Relaxed point defects in Na3Al2V3O12 (Ia-3d)

Each is one defect in a periodic cell, named by the atoms that it adds and removes. Nearby atoms may have rearranged, and its site needn't be the most stable one. Unless it was free, the lattice is the bulk crystal's, which may come from another functional.

One O vacancy (Al8Na12O47V12, net moment 2 μB), relaxed in r2SCAN+U:
79
Lattice="6.0493 6.0493 -6.0493 6.0493 6.0493 6.0493 6.0493 -6.0493 6.0493" pbc="T T T"
O 5.51 5.116 -4.726
O 7.38 3.575 -3.33
Na 7.596 5.965 -3.038
O 5.648 5.53 -1.898
Na 6.03 2.999 -1.521
O 9.598 8.683 -1.253
O 8.594 2.542 -1.239
O 7.839 6.493 -0.595
O 11.587 4.323 -0.494
Al 6.048 6.019 -0.125
Na 3.027 1.52 0.003
V 9.106 1.497 -0.002
Na 9.087 4.536 -0.026
V 9.064 7.56 -0.044
O 5.502 1.77 0.425
O 6.58 4.252 0.39
O 12.466 8.064 0.398
O 7.822 0.483 0.501
O 10.302 6.509 0.503
O 9.699 2.578 1.198
V 6.052 3.022 1.458
Na 12.157 3.278 1.506
V 12.128 9.301 1.629
O 12.537 5.635 1.737
O 6.517 6.51 1.734
O 5.612 -0.523 1.754
O 9.19 -1.327 2.434
O 3.46 1.24 2.469
O 7.319 2.499 2.494
O 4.804 3.542 2.521
O 8.63 4.781 2.465
O 10.801 8.634 2.616
V 10.492 -0.263 2.896
V 4.552 0.016 2.993
Na 7.537 0.071 3.027
Al 9.133 2.953 2.969
V 7.547 5.989 2.987
V 13.609 6.092 2.998
Na 10.583 6.151 2.984
O 9.603 1.182 3.368
O 13.335 2.465 3.417
O 7.237 -2.592 3.538
O 3.55 -1.248 3.546
O 10.88 3.562 3.45
O 14.633 4.813 3.508
O 8.558 7.25 3.551
O 5.589 0.591 4.234
O 6.443 5.423 4.237
O 12.562 6.595 4.256
Na 6.076 2.977 4.431
V 12.107 3.002 4.502
V 6.004 -3.045 4.588
O 8.607 3.42 4.745
O 9.541 -2.547 4.792
O 7.809 -0.356 5.514
O 10.334 5.585 5.486
O 16.383 6.454 5.522
O 11.571 1.769 5.565
O 12.629 4.256 5.56
O 6.528 -4.272 5.75
Al 6.094 6.074 5.9
V 9.036 -1.471 6.013
Al 6.047 0.173 6.034
Na 9.119 1.516 6.013
V 9.111 4.495 5.986
Al 12.104 6.047 6.021
Na 14.979 4.535 6.07
O 10.331 -0.46 6.504
O 7.825 5.527 6.471
O 8.531 -2.524 7.274
O 14.524 2.484 7.27
O 9.62 3.481 7.269
Na 12.095 3.004 7.561
O 8.642 1.256 8.51
Al 9.068 -3.02 9.047
Na 10.571 -0.039 8.992
Al 15.082 2.99 9.049
Al 9.101 3.021 9.075
O 10.846 2.458 9.542
